Relaxed point defects in Cs3Zn3PAs2 (Cmcm)

Each is one defect in a periodic cell, named by the atoms that it adds and removes. Nearby atoms may have rearranged, and its site needn't be the most stable one. Unless it was free, the lattice is the bulk crystal's, which may come from another functional.

One interstitial As atom (As13Cs18P6Zn18, charge +3), loosely relaxed in r2SCAN:
55
Lattice="0 0 11.7788 6.2957 -10.8949 0 6.2957 10.8949 0" pbc="T T T"
Cs 2.215 3.621 0.043
As 5.746 3.425 2.723
P 6.37 6.19 2.79
P 6.195 -8.455 2.899
Zn 6.199 -6.154 2.939
As 4.172 -4.851 2.949
Zn 4.243 -2.434 2.945
Zn 8.339 -2.412 2.921
P 6.291 -1.361 2.859
As 10.438 -1.23 2.921
Zn 1.703 1.058 2.944
Zn 10.561 1.159 2.943
Zn 8.37 4.88 2.915
Zn 4.184 5.593 2.905
Zn 6.265 8.554 2.89
As 8.241 -4.824 2.962
As 2.105 -1.263 2.964
Zn 6.372 0.871 2.957
As 8.341 2.395 3.007
As 4.065 1.913 3.217
Cs 4.239 -7.267 5.925
Cs 6.293 -3.639 5.926
Cs 8.386 -0.036 5.921
Cs 2.127 3.654 5.885
Cs 8.38 7.273 5.893
Cs 6.3 -10.876 5.962
Cs 10.52 -3.552 5.976
Cs 4.238 -0.153 6.026
Cs 6.344 3.651 6.1
Zn 6.333 -8.384 8.841
Zn 4.313 -4.866 8.82
Zn 8.353 -4.869 8.82
As 4.209 -2.405 8.843
As 8.407 -2.394 8.82
Zn 2.055 -1.23 8.832
Zn 10.557 -1.214 8.83
Zn 6.319 -1.14 8.833
As 2.122 1.239 8.84
P 6.316 1.217 8.8
As 10.518 1.244 8.823
Zn 4.263 2.391 8.814
Zn 8.38 2.378 8.781
As 4.216 4.881 8.796
As 8.449 4.898 8.774
Zn 6.332 6.175 8.796
P 6.31 8.519 8.811
P 6.332 -6.04 8.855
Cs 6.47 3.686 11.344
Cs 10.512 -3.56 11.622
Cs 4.209 -7.257 11.721
Cs 6.303 -3.658 11.72
Cs 2.126 -3.588 11.71
Cs 4.217 -0.008 11.728
Cs 8.386 0.005 11.721
Cs 12.581 0.007 11.683

One interstitial As atom (As13Cs18P6Zn18, charge -1), loosely relaxed in r2SCAN:
55
Lattice="0 0 11.7788 6.2957 -10.8949 0 6.2957 10.8949 0" pbc="T T T"
Cs 6.297 -3.733 0.017
Cs 4.122 0.039 0.02
Cs 8.478 0.044 0.027
As 6.294 -8.49 1.63
Zn 6.298 -6.233 2.908
As 4.188 -4.874 2.916
As 8.41 -4.875 2.912
Zn 4.248 -2.416 2.907
Zn 8.35 -2.414 2.908
As 2.083 -1.232 2.911
P 6.299 -1.232 2.902
As 10.519 -1.232 2.916
Zn 6.301 1.128 2.905
Zn 1.961 1.272 2.919
Zn 10.636 1.271 2.918
As 4.2 2.412 2.906
As 8.398 2.415 2.917
Zn 4.264 4.852 2.897
Zn 8.335 4.855 2.907
P 6.299 6.034 2.878
Zn 6.302 8.373 2.906
P 6.301 -8.496 3.967
Cs 6.297 -3.706 5.802
Cs 4.135 0.037 5.797
Cs 8.451 0.032 5.803
Cs 6.292 3.641 5.836
Cs 4.204 7.26 5.832
Cs 8.389 7.26 5.836
Cs 2.279 3.741 5.969
Cs 10.313 3.743 5.965
Cs 6.293 10.647 5.963
As 4.222 4.88 8.748
Zn 6.291 -8.387 8.831
P 6.294 -6.033 8.796
Zn 4.261 -4.84 8.767
Zn 8.326 -4.837 8.768
As 4.204 -2.399 8.791
As 8.382 -2.397 8.799
Zn 2.052 -1.23 8.785
Zn 10.537 -1.231 8.787
Zn 6.292 -1.113 8.802
As 2.098 1.225 8.81
P 6.293 1.227 8.795
As 10.486 1.225 8.802
Zn 4.264 2.404 8.773
Zn 8.321 2.405 8.772
As 8.365 4.88 8.764
Zn 6.293 6.15 8.777
P 6.295 8.469 8.761
Cs 2.381 3.8 11.595
Cs 10.211 3.796 11.603
Cs 6.298 10.536 11.615
Cs 6.298 3.637 11.731
Cs 4.195 7.259 11.737
Cs 8.394 7.258 11.739

One interstitial As atom (As13Cs18P6Zn18, charge -3), loosely relaxed in r2SCAN:
55
Lattice="0 0 11.7788 6.2957 -10.8949 0 6.2957 10.8949 0" pbc="T T T"
Cs 4.214 0.005 0.03
Cs 8.382 0.006 0.026
Cs 2.399 3.432 0.15
Cs 6.293 3.677 0.051
Cs 6.302 -3.261 0.16
Cs 10.196 3.419 0.155
Zn 6.299 -6.15 2.932
P 6.297 -8.518 3
As 4.188 -4.862 2.984
As 8.409 -4.862 3.016
Zn 4.247 -2.417 3.01
Zn 8.347 -2.416 3.013
As 2.095 -1.245 2.996
P 6.297 -1.205 3.027
As 10.499 -1.243 3.005
Zn 6.297 1.113 3.017
Zn 2.025 1.194 3.007
Zn 10.568 1.195 3.007
As 4.225 2.376 3.025
As 8.366 2.376 3.029
Zn 4.258 4.864 3.002
Zn 8.336 4.864 3.013
P 6.297 6.032 2.993
Zn 6.297 8.366 3.006
Cs 6.288 -3.348 5.84
Cs 2.323 3.461 5.85
Cs 10.274 3.47 5.846
Cs 6.312 -10.797 6.037
Cs 10.37 -3.689 6.045
Cs 4.218 0.005 5.977
Cs 8.372 0.004 5.979
Cs 6.299 3.668 5.953
Cs 2.22 -3.679 6.053
P 6.309 -6.041 7.495
Zn 6.294 -8.076 8.895
Zn 4.553 -5.011 8.884
Zn 8.037 -5.007 8.893
As 4.234 -2.42 8.885
As 8.353 -2.419 8.873
Zn 2.069 -1.203 8.893
Zn 10.52 -1.202 8.884
Zn 6.293 -1.1 8.89
As 2.083 1.266 8.895
P 6.293 1.25 8.909
As 10.503 1.267 8.881
Zn 4.258 2.425 8.891
Zn 8.328 2.425 8.893
As 4.151 4.867 8.875
As 8.436 4.865 8.879
Zn 6.293 6.1 8.888
P 6.294 8.488 8.898
As 6.28 -6.034 10.466
Cs 6.279 -10.773 11.739
Cs 2.26 -3.714 11.72
Cs 10.335 -3.698 11.716

One interstitial As atom (As13Cs18P6Zn18, charge +2, atomic moments summing to 0.5 μB), loosely relaxed in r2SCAN:
55
Lattice="0 0 11.7788 6.2957 -10.8949 0 6.2957 10.8949 0" pbc="T T T"
Cs 2.25 3.615 0.045
As 5.593 3.416 2.708
P 6.182 -8.459 2.877
Zn 6.203 -6.153 2.921
As 4.173 -4.851 2.933
Zn 4.248 -2.432 2.936
Zn 8.334 -2.402 2.925
P 6.289 -1.33 2.896
As 10.44 -1.227 2.912
Zn 1.681 1.041 2.926
Zn 10.527 1.17 2.898
Zn 8.355 4.87 2.931
Zn 4.212 5.624 2.921
P 6.397 6.217 2.873
Zn 6.257 8.546 2.905
As 8.254 -4.819 2.97
As 2.093 -1.28 2.959
Zn 6.378 0.919 2.966
As 8.358 2.41 2.975
As 4.001 1.839 3.234
Cs 4.256 -7.272 5.921
Cs 2.111 -3.608 5.911
Cs 8.397 -0.026 5.935
Cs 2.13 3.642 5.888
Cs 6.288 -3.639 5.95
Cs 10.52 -3.55 5.997
Cs 0.015 0.016 5.967
Cs 4.233 -0.187 6.062
Cs 6.324 3.622 6.07
As 8.463 4.883 8.706
Zn 6.34 -8.376 8.836
P 6.338 -6.044 8.846
Zn 4.312 -4.851 8.831
Zn 8.354 -4.856 8.822
As 8.414 -2.395 8.828
Zn 2.063 -1.233 8.847
Zn 10.567 -1.204 8.831
As 2.121 1.224 8.848
P 6.321 1.225 8.802
As 10.526 1.237 8.814
Zn 4.257 2.399 8.809
Zn 8.388 2.399 8.757
As 4.215 4.87 8.784
Zn 6.338 6.16 8.771
P 6.316 8.499 8.814
As 4.224 -2.41 8.909
Zn 6.325 -1.121 8.853
Cs 6.484 3.706 11.336
Cs 10.525 -3.573 11.614
Cs 4.217 -7.25 11.688
Cs 6.316 -3.655 11.715
Cs 2.117 -3.621 11.708
Cs 4.238 0.021 11.735
Cs 8.386 0.017 11.708
Cs 12.579 -0.009 11.665

One interstitial Cs atom (As12Cs19P6Zn18, charge +1), loosely relaxed in r2SCAN:
55
Lattice="0 0 11.7788 6.2957 -10.8949 0 6.2957 10.8949 0" pbc="T T T"
Cs 6.292 -3.602 0.012
Cs 10.395 -3.594 0.001
Cs 4.244 -0.023 0.029
Cs 8.348 -0.021 0.032
Cs 6.332 -8.514 0.313
P 6.292 6.035 2.813
As 4.201 -4.871 2.905
As 8.388 -4.873 2.887
Zn 4.26 -2.407 2.943
Zn 8.328 -2.406 2.939
As 2.089 -1.216 2.899
As 10.502 -1.219 2.907
Zn 6.293 1.117 2.95
As 4.183 2.397 2.929
P 6.294 -1.227 3.002
As 8.401 2.398 2.955
Zn 4.265 4.85 2.956
Zn 8.321 4.855 2.954
Zn 6.297 8.375 2.958
Zn 6.293 -6.159 3.067
Zn 2.01 1.234 3.073
Zn 10.577 1.234 3.063
P 6.288 -8.48 3.545
Cs 2.1 -3.625 5.835
Cs 10.485 -3.625 5.83
Cs 6.3 -3.655 5.883
Cs 4.186 0.016 5.898
Cs 8.406 0.014 5.904
Cs 6.295 3.618 5.855
Cs 2.154 3.668 5.961
Cs 10.426 3.683 5.962
Cs 6.297 10.831 5.961
P 6.297 8.472 8.645
As 4.231 4.883 8.678
As 8.365 4.884 8.714
Zn 6.294 -8.376 8.821
Zn 4.26 -4.842 8.825
Zn 8.334 -4.838 8.8
As 4.205 -2.401 8.793
As 8.386 -2.398 8.802
Zn 2.058 -1.232 8.787
Zn 10.535 -1.233 8.786
Zn 6.294 -1.115 8.838
Zn 4.273 2.406 8.819
Zn 8.325 2.408 8.823
Zn 6.296 6.156 8.762
P 6.299 1.227 8.85
P 6.299 -6.036 8.979
As 2.094 1.233 9.016
As 10.5 1.23 9.014
Cs 2.795 4.022 11.635
Cs 6.293 10.037 11.616
Cs 9.82 3.991 11.667
Cs 2.197 -3.61 11.773
Cs 6.303 3.548 11.761

One interstitial Zn atom (As12Cs18P6Zn19, charge +2), relaxed in r2SCAN:
55
Lattice="0 0 11.7788 6.2957 -10.8949 0 6.2957 10.8949 0" pbc="T T T"
P 6.319 -8.548 2.922
Zn 6.32 -6.275 2.884
As 4.201 -4.902 2.867
As 8.445 -4.91 2.868
Zn 4.143 -2.354 2.877
Zn 8.502 -2.357 2.878
P 6.321 -1.273 2.875
As 2.067 -1.221 2.891
As 10.576 -1.224 2.894
Zn 2.049 1.205 2.903
Zn 6.314 1.169 2.926
Zn 10.589 1.203 2.905
As 8.434 2.345 2.923
As 4.201 2.351 2.919
Zn 4.43 4.74 2.917
Zn 8.234 4.739 2.92
P 6.329 6.042 2.904
Zn 6.324 8.364 2.899
Zn 6.327 -3.659 2.977
Cs 4.225 -7.294 5.891
Cs 0.023 -0.033 5.891
Cs 4.219 -0.033 5.886
Cs 8.409 -0.042 5.89
Cs 2.109 3.597 5.889
Cs 6.321 3.586 5.938
Cs 4.234 7.23 5.887
Cs 8.396 7.228 5.885
Cs 6.329 -3.7 6.211
Zn 6.303 -8.43 8.789
P 6.308 -6.085 8.823
Zn 4.237 -4.908 8.813
Zn 8.382 -4.913 8.82
As 4.192 -2.426 8.779
As 8.433 -2.43 8.81
Zn 2.042 -1.242 8.784
Zn 10.585 -1.247 8.787
Zn 6.314 -1.133 8.791
As 2.112 1.202 8.785
P 6.312 1.196 8.788
As 10.5 1.197 8.773
Zn 4.267 2.366 8.792
Zn 8.352 2.372 8.782
As 4.223 4.818 8.796
As 8.398 4.823 8.807
Zn 6.309 6.119 8.779
P 6.315 8.458 8.776
Cs 6.291 -3.661 11.44
Cs 0.013 -0.02 11.686
Cs 4.209 -0.016 11.684
Cs 8.415 -0.014 11.687
Cs 2.116 3.577 11.694
Cs 6.313 3.58 11.663
Cs 10.512 3.57 11.696
Cs 4.248 7.237 11.691
Cs 8.378 7.242 11.687

One interstitial Zn atom (As12Cs18P6Zn19, charge +1, atomic moments summing to 0.4 μB), relaxed in r2SCAN:
55
Lattice="0 0 11.7788 6.2957 -10.8949 0 6.2957 10.8949 0" pbc="T T T"
As 8.479 -4.925 2.662
Zn 6.328 -6.26 2.802
As 4.17 -4.923 2.751
Zn 4.163 -2.396 2.845
Zn 8.484 -2.392 2.836
Zn 4.376 4.752 2.846
Zn 8.247 4.76 2.847
P 6.318 -8.547 2.916
P 6.321 -1.286 2.882
As 2.076 -1.237 2.903
As 10.566 -1.231 2.915
Zn 6.321 1.131 2.867
Zn 2.06 1.2 2.914
Zn 10.575 1.207 2.888
As 4.213 2.339 2.94
As 8.422 2.348 2.918
Zn 6.318 8.344 2.93
P 6.311 6.021 3.021
Zn 6.334 -3.713 3.232
Cs 4.228 -7.246 5.84
Cs 8.389 -7.246 5.839
Cs 2.138 -3.659 5.871
Cs 10.469 -3.66 5.861
Cs 4.243 -0.054 5.873
Cs 0.025 -0.013 5.879
Cs 8.406 -0.048 5.871
Cs 6.311 3.579 5.883
Cs 6.294 -3.619 6.352
P 6.317 8.463 8.737
Zn 6.31 -8.421 8.769
P 6.311 -6.079 8.824
Zn 4.235 -4.905 8.84
Zn 8.388 -4.91 8.843
Zn 2.044 -1.237 8.791
Zn 10.592 -1.237 8.79
Zn 6.319 -1.125 8.842
As 2.118 1.207 8.751
P 6.315 1.202 8.797
As 10.504 1.208 8.755
Zn 4.274 2.369 8.782
Zn 8.352 2.379 8.785
As 4.228 4.821 8.783
As 8.396 4.826 8.79
Zn 6.311 6.121 8.764
As 4.189 -2.419 8.869
As 8.443 -2.423 8.859
Cs 6.309 -3.68 11.539
Cs 0.013 -0.016 11.694
Cs 4.206 -0.022 11.716
Cs 8.42 -0.021 11.718
Cs 2.126 3.542 11.693
Cs 6.306 3.584 11.701
Cs 10.511 3.567 11.706
Cs 8.338 7.246 11.703
Cs 4.306 7.254 11.695

P in place of one Cs atom (As12Cs17P7Zn18, charge +2), loosely relaxed in r2SCAN:
54
Lattice="0 0 11.7788 6.2957 -10.8949 0 6.2957 10.8949 0" pbc="T T T"
Cs 4.147 7.142 0.031
Cs 8.646 -0.023 0.112
Cs 6.274 3.526 0.062
P 6.425 10.095 0.514
As 1.832 -1.192 2.207
Zn 4.285 -2.469 2.689
P 6.225 -1.219 2.797
Zn 1.885 1.315 2.785
Zn 6.068 8.342 2.8
Zn 6.233 -6.109 2.933
As 8.332 -4.882 2.891
Zn 6.247 1.116 2.872
As 4.109 2.347 2.931
As 8.347 2.381 2.922
Zn 4.172 4.82 2.93
Zn 8.257 4.818 2.925
As 4.093 -4.852 2.961
Zn 8.241 -2.448 2.951
Zn 10.508 1.179 2.97
P 6.227 6.005 2.995
P 6.18 -8.457 3.056
As 10.353 -1.265 3.231
Cs 6.249 3.51 5.741
Cs 4.183 -7.209 5.816
Cs 8.346 -7.194 5.805
Cs 6.315 -3.582 5.846
Cs 4.24 -0.06 5.828
Cs 0.063 -0.019 5.784
Cs 8.349 0.002 5.902
Cs 4.16 7.18 5.894
Cs 8.339 7.264 5.858
As 2.135 1.315 8.554
As 10.562 1.346 8.576
Zn 6.346 -8.32 8.747
Zn 4.314 2.368 8.736
P 6.356 -5.974 8.795
Zn 4.367 -4.782 8.825
As 4.278 -2.36 8.809
P 6.345 1.242 8.792
Zn 8.366 2.375 8.763
As 4.1 4.812 8.819
As 8.563 4.823 8.765
Zn 6.331 5.403 8.834
Zn 8.332 -4.745 8.86
As 8.554 -2.324 8.924
Zn 6.411 -1.091 8.863
Zn 2.286 -1.026 9.099
Zn 10.611 -0.954 9.215
P 6.523 9.492 10.279
Cs 8.248 -7.467 11.716
Cs 6.327 -3.648 11.746
Cs 4.226 0.109 11.694
Cs 8.441 6.95 11.717
Cs 4.326 -7.487 11.764

P in place of one Cs atom (As12Cs17P7Zn18, charge -2), relaxed in r2SCAN:
54
Lattice="0 0 11.7788 6.2957 -10.8949 0 6.2957 10.8949 0" pbc="T T T"
Cs 4.299 -7.392 0.005
Cs 8.303 -7.378 0.005
Cs 2.145 -3.694 0.089
Cs 10.438 -3.682 0.104
Cs 6.294 -3.553 0.07
Zn 6.3 1.11 2.947
Zn 8.337 4.843 2.949
P 6.301 -8.469 3.025
Zn 6.302 -6.134 2.975
As 4.211 -4.855 2.959
As 8.39 -4.854 2.971
Zn 4.251 -2.391 3.001
Zn 8.345 -2.388 3
P 6.297 -1.223 2.984
Zn 2.008 1.203 2.996
Zn 10.595 1.201 2.996
As 4.188 2.389 2.958
As 8.412 2.391 2.965
Zn 4.261 4.841 2.951
P 6.299 6.028 3.008
Zn 6.303 8.402 2.988
As 2.103 -1.234 3.107
As 10.498 -1.234 3.104
Cs 6.302 -10.773 5.899
Cs 4.206 -7.165 5.897
Cs 8.378 -7.163 5.903
Cs 2.179 -3.678 5.902
Cs 10.416 -3.676 5.897
Cs 6.291 3.591 5.904
Cs 6.293 -3.598 5.96
Cs 4.185 -0.033 5.99
Cs 8.413 -0.037 5.991
P 6.289 8.445 8.249
As 2.106 1.349 8.642
As 10.481 1.352 8.632
Zn 6.292 6.13 8.741
Zn 6.295 -8.319 8.82
Zn 4.258 2.448 8.833
Zn 8.328 2.446 8.83
P 6.295 -5.96 8.916
Zn 4.25 -4.79 8.898
Zn 8.338 -4.782 8.901
As 4.156 -2.346 8.912
As 8.43 -2.34 8.924
P 6.293 1.255 8.897
As 4.189 4.892 8.904
As 8.396 4.887 8.902
Zn 1.927 -1.093 8.996
Zn 6.292 -1.099 8.963
Zn 10.663 -1.087 8.998
P 6.295 9.27 10.362
Cs 3.815 -0.01 11.769
Cs 8.752 -0.003 11.774
Cs 6.294 3.606 11.777

P in place of one Cs atom (As12Cs17P7Zn18, charge -4), relaxed in r2SCAN:
54
Lattice="0 0 11.7788 6.2957 -10.8949 0 6.2957 10.8949 0" pbc="T T T"
Cs 4.385 -7.556 0.01
Cs 3.741 -0.03 0.006
Cs 8.845 -0.018 0.005
Cs 1.93 3.341 0.009
Cs 6.291 -3.601 0.052
Cs 4.353 7.235 0.104
Cs 8.224 7.226 0.078
Zn 6.299 9.817 1.738
As 4.162 -4.889 2.859
As 8.432 -4.894 2.859
Zn 4.227 -2.406 2.92
Zn 8.361 -2.404 2.917
Zn 4.349 4.738 2.909
Zn 8.252 4.742 2.906
P 6.299 5.931 2.937
Zn 6.298 -6.105 2.957
P 6.294 -1.28 3.03
Zn 6.297 1.047 2.952
As 4.191 2.323 2.993
As 8.403 2.326 2.99
As 2.079 -1.208 3.132
As 10.508 -1.199 3.128
Zn 2.024 1.212 3.074
Zn 10.573 1.218 3.078
P 6.301 -8.441 3.2
Cs 4.25 7.176 5.715
Cs 8.367 7.167 5.746
Cs 4.157 -7.14 5.898
Cs 8.431 -7.125 5.909
Cs 6.302 3.522 5.899
Cs 6.305 10.833 5.906
Cs 6.29 -3.618 5.976
Cs 4.13 -0.168 6.047
Cs 8.466 -0.189 6.048
P 6.29 8.321 8.208
As 2.08 1.295 8.567
As 10.513 1.295 8.556
Zn 6.299 -8.324 8.738
P 6.296 1.185 8.826
Zn 4.241 2.384 8.817
Zn 8.352 2.382 8.816
Zn 6.297 6.088 8.789
P 6.295 -5.967 8.88
As 4.19 4.834 8.939
As 8.406 4.827 8.945
Zn 4.234 -4.783 8.96
Zn 8.36 -4.785 8.953
As 4.089 -2.352 9.017
As 8.503 -2.355 9.033
Zn 6.295 -1.19 9.03
Zn 1.548 -1.111 9.265
Zn 10.999 -1.133 9.252
P 6.283 10.26 11.248
Cs 6.295 3.459 11.765

P in place of one Cs atom (As12Cs17P7Zn18, charge +1, atomic moments summing to 0.5 μB), loosely relaxed in r2SCAN:
54
Lattice="0 0 11.7788 6.2957 -10.8949 0 6.2957 10.8949 0" pbc="T T T"
Cs 10.422 -3.75 0.047
Cs 8.683 -0.039 0.126
Cs 6.266 3.511 0.057
P 6.462 10.035 0.433
As 1.868 -1.203 2.29
Zn 4.208 -2.439 2.687
Zn 6.057 8.384 2.729
P 6.199 -1.222 2.803
Zn 1.908 1.275 2.805
Zn 6.242 -6.122 2.94
As 8.333 -4.872 2.896
Zn 8.234 -2.427 2.949
Zn 6.248 1.113 2.869
As 4.114 2.359 2.941
As 8.354 2.389 2.915
Zn 4.182 4.823 2.908
Zn 8.258 4.834 2.918
As 4.114 -4.849 2.986
Zn 10.514 1.178 2.992
P 6.22 6.023 2.951
P 6.203 -8.469 3.063
As 10.339 -1.251 3.303
Cs 6.254 3.541 5.749
Cs 4.188 -7.216 5.823
Cs 8.358 -7.172 5.808
Cs 6.312 -3.57 5.849
Cs 4.244 -0.054 5.837
Cs 0.075 -0.028 5.777
Cs 8.32 7.289 5.819
Cs 8.326 0.022 5.924
Cs 4.176 7.184 5.878
As 2.151 1.333 8.504
As 10.579 1.326 8.582
Zn 6.36 -8.318 8.736
Zn 4.311 2.398 8.74
P 6.354 -5.966 8.813
Zn 4.368 -4.757 8.825
As 4.248 -2.338 8.805
P 6.343 1.258 8.802
Zn 8.384 2.372 8.765
As 4.114 4.843 8.83
As 8.568 4.827 8.756
Zn 6.343 5.461 8.847
Zn 8.327 -4.722 8.882
As 8.54 -2.307 8.918
Zn 6.389 -1.084 8.865
Zn 2.2 -1.004 9.078
Zn 10.656 -0.988 9.203
P 6.509 9.205 10.213
Cs 8.246 -7.484 11.718
Cs 4.159 0.105 11.686
Cs 4.34 -7.496 11.768
Cs 6.313 -3.629 11.764
Cs 8.495 6.91 11.754

P in place of one Cs atom (As12Cs17P7Zn18, charge -1, atomic moments summing to 0.5 μB), loosely relaxed in r2SCAN:
54
Lattice="0 0 11.7788 6.2957 -10.8949 0 6.2957 10.8949 0" pbc="T T T"
Cs 4.302 -7.401 0.033
Cs 8.292 -7.401 0.031
Cs 3.889 -0.005 0.025
Cs 8.694 -0.007 0.035
Cs 6.295 3.579 0.041
Cs 6.296 -3.578 0.066
Cs 4.194 7.255 0.115
Cs 8.38 7.252 0.112
As 4.202 -4.858 2.929
As 8.395 -4.856 2.938
Zn 6.3 1.11 2.938
Zn 4.263 4.836 2.944
Zn 8.331 4.837 2.94
Zn 6.3 -6.134 2.975
Zn 4.252 -2.395 2.994
Zn 8.343 -2.394 2.991
P 6.297 -1.226 2.975
Zn 2.005 1.2 2.994
Zn 10.599 1.201 3.002
As 4.188 2.386 2.967
As 8.412 2.387 2.973
P 6.297 6.033 2.99
Zn 6.3 8.409 3.004
P 6.301 -8.471 3.063
As 2.103 -1.235 3.103
As 10.496 -1.235 3.107
Cs 6.301 -10.816 5.905
Cs 4.191 -7.178 5.888
Cs 8.388 -7.17 5.885
Cs 2.17 -3.686 5.877
Cs 10.43 -3.69 5.875
Cs 6.291 -3.598 5.932
Cs 4.209 -0.021 5.948
Cs 8.388 -0.014 5.949
Cs 6.291 3.583 5.881
P 6.294 8.467 8.352
As 2.109 1.341 8.662
As 10.484 1.336 8.671
Zn 6.296 -8.324 8.817
Zn 4.267 2.447 8.844
Zn 8.321 2.445 8.843
Zn 6.294 6.08 8.815
P 6.294 -5.977 8.891
Zn 4.262 -4.802 8.91
Zn 8.328 -4.803 8.909
As 4.187 -2.364 8.912
As 8.398 -2.365 8.918
Zn 2.044 -1.102 8.94
Zn 6.293 -1.076 8.949
Zn 10.538 -1.111 8.936
P 6.295 1.262 8.892
As 4.183 4.893 8.913
As 8.407 4.892 8.913
P 6.295 9.496 10.302

P in place of one Cs atom (As12Cs17P7Zn18, charge -3, atomic moments summing to 0.5 μB), relaxed in r2SCAN:
54
Lattice="0 0 11.7788 6.2957 -10.8949 0 6.2957 10.8949 0" pbc="T T T"
Cs 6.293 -3.6 0.031
Cs 8.223 7.237 0.043
Cs 4.359 7.242 0.064
Zn 6.299 9.88 1.685
As 4.192 -4.865 2.876
As 8.402 -4.868 2.87
Zn 4.222 -2.375 2.904
Zn 8.37 -2.371 2.906
Zn 4.216 4.76 2.925
Zn 8.378 4.762 2.924
Zn 6.299 -6.114 2.966
P 6.295 -1.266 2.999
Zn 6.297 1.06 2.954
As 4.191 2.322 3.008
As 8.403 2.324 3.003
P 6.298 5.737 2.978
As 2.069 -1.215 3.109
As 10.523 -1.206 3.11
Zn 2 1.228 3.061
Zn 10.594 1.231 3.056
P 6.3 -8.437 3.195
Cs 4.186 7.191 5.806
Cs 8.423 7.182 5.827
Cs 4.179 -7.142 5.938
Cs 8.404 -7.126 5.946
Cs 6.308 10.827 5.912
Cs 6.291 -3.609 6.002
Cs 6.299 3.515 5.96
Cs 4.139 -0.171 6.06
Cs 8.457 -0.178 6.059
P 6.296 8.314 8.225
As 10.511 1.287 8.542
As 2.081 1.292 8.557
Zn 6.295 -8.333 8.747
P 6.296 1.177 8.837
Zn 4.241 2.376 8.819
Zn 8.353 2.372 8.824
Zn 6.295 6.081 8.807
P 6.295 -5.973 8.892
As 4.188 4.827 8.945
Zn 4.235 -4.791 8.958
Zn 8.358 -4.79 8.957
As 4.088 -2.359 9.009
As 8.504 -2.36 9.021
Zn 6.295 -1.196 9.028
As 8.406 4.821 8.954
Zn 1.58 -1.118 9.24
Zn 10.986 -1.135 9.226
P 6.282 10.265 11.207
Cs 4.383 -7.562 11.749
Cs 8.22 -7.556 11.747
Cs 3.755 -0.016 11.75
Cs 6.293 3.453 11.732
Cs 8.833 -0.012 11.754

P in place of one Zn atom (As12Cs18P7Zn17, charge +1), loosely relaxed in r2SCAN:
54
Lattice="0 0 11.7788 6.2957 -10.8949 0 6.2957 10.8949 0" pbc="T T T"
P 6.382 -8.542 2.777
As 4.163 2.386 2.795
Zn 6.348 -6.13 2.943
As 4.197 -4.867 2.93
As 2.093 -1.183 2.855
Zn 6.325 1.088 2.944
As 8.41 2.425 2.941
Zn 4.231 4.897 2.947
Zn 8.341 4.863 2.939
P 6.312 6.037 2.92
Zn 6.238 8.387 2.949
As 8.398 -4.842 2.956
Zn 4.317 -2.407 2.954
Zn 8.332 -2.409 2.959
P 6.315 -1.227 2.99
As 10.477 -1.24 2.979
Zn 10.56 1.171 2.956
P 2.014 1.246 3.389
Cs 4.228 -7.264 5.925
Cs 8.386 -7.261 5.938
Cs 6.303 -3.628 5.932
Cs 10.49 -3.629 5.934
Cs 4.174 0.015 5.917
Cs 8.383 0.006 5.937
Cs 6.278 3.633 5.908
Cs 8.382 7.275 5.906
Cs 6.294 10.883 5.944
Zn 6.298 -8.385 8.833
P 6.295 -6.037 8.834
Zn 4.257 -4.854 8.834
Zn 8.33 -4.853 8.833
As 4.191 -2.403 8.826
As 8.389 -2.399 8.841
Zn 2.034 -1.221 8.832
Zn 10.554 -1.223 8.843
Zn 6.286 -1.118 8.835
As 2.096 1.228 8.848
P 6.293 1.228 8.831
As 10.497 1.227 8.844
Zn 4.255 2.404 8.836
Zn 8.336 2.401 8.826
As 4.192 4.856 8.824
As 8.391 4.858 8.785
Zn 6.286 6.142 8.817
P 6.295 8.488 8.831
Cs 4.188 -7.245 11.713
Cs 6.297 -3.629 11.742
Cs 10.493 -3.624 11.734
Cs 8.38 -0.007 11.746
Cs 2.099 3.604 11.741
Cs 6.322 3.652 11.702
Cs 8.376 7.233 11.708
Cs 0.038 -0.001 11.757
Cs 4.176 -0.004 11.752

As in place of one Cs atom (As13Cs17P6Zn18, charge +2), loosely relaxed in r2SCAN:
54
Lattice="0 0 11.7788 6.2957 -10.8949 0 6.2957 10.8949 0" pbc="T T T"
Cs 8.623 -0.001 0.008
Cs 6.302 3.658 0.029
Cs 4.314 -7.452 0.065
Cs 8.332 -7.119 0.096
As 1.967 -1.014 2.001
Zn 4.281 -2.339 2.703
Zn 6.19 8.499 2.727
Zn 1.955 1.458 2.758
As 4.13 -4.774 2.934
As 8.37 -4.785 2.931
Zn 6.29 1.208 2.945
As 8.382 2.459 2.947
Zn 8.3 4.916 2.917
Zn 4.237 4.971 2.938
P 6.295 6.131 2.927
Zn 6.262 -6.019 3.007
Zn 8.311 -2.339 2.976
P 6.266 -1.157 3.011
Zn 10.559 1.295 2.971
As 4.179 2.463 2.988
As 10.459 -1.151 3.077
P 6.239 -8.376 3.174
Cs 8.362 -7.214 5.893
Cs 10.457 -3.662 5.863
Cs 6.255 -3.629 5.9
Cs 0.056 0.016 5.915
Cs 4.133 0.003 5.906
Cs 8.344 0 5.89
Cs 6.26 3.653 5.874
Cs 10.44 3.661 5.911
Cs 8.374 7.253 5.906
P 6.229 8.373 8.608
P 6.269 1.161 8.743
As 10.438 1.16 8.719
P 6.282 -6.12 8.849
Zn 4.231 -4.953 8.829
As 4.161 -2.452 8.82
As 8.375 -2.453 8.843
Zn 10.547 -1.285 8.807
Zn 6.282 -1.208 8.829
Zn 8.297 2.353 8.794
As 8.361 4.799 8.837
Zn 6.246 6.021 8.767
Zn 8.289 -4.91 8.884
As 4.118 4.779 8.87
Zn 6.179 -8.491 9.016
Zn 4.29 2.352 9.039
Zn 1.926 -1.451 9.115
As 2.005 1.076 9.599
As 0.934 -0.13 11.612
Cs 8.378 7.031 11.699
Cs 4.324 7.446 11.706
Cs 6.301 -3.658 11.751
Cs 4.676 0.038 11.766
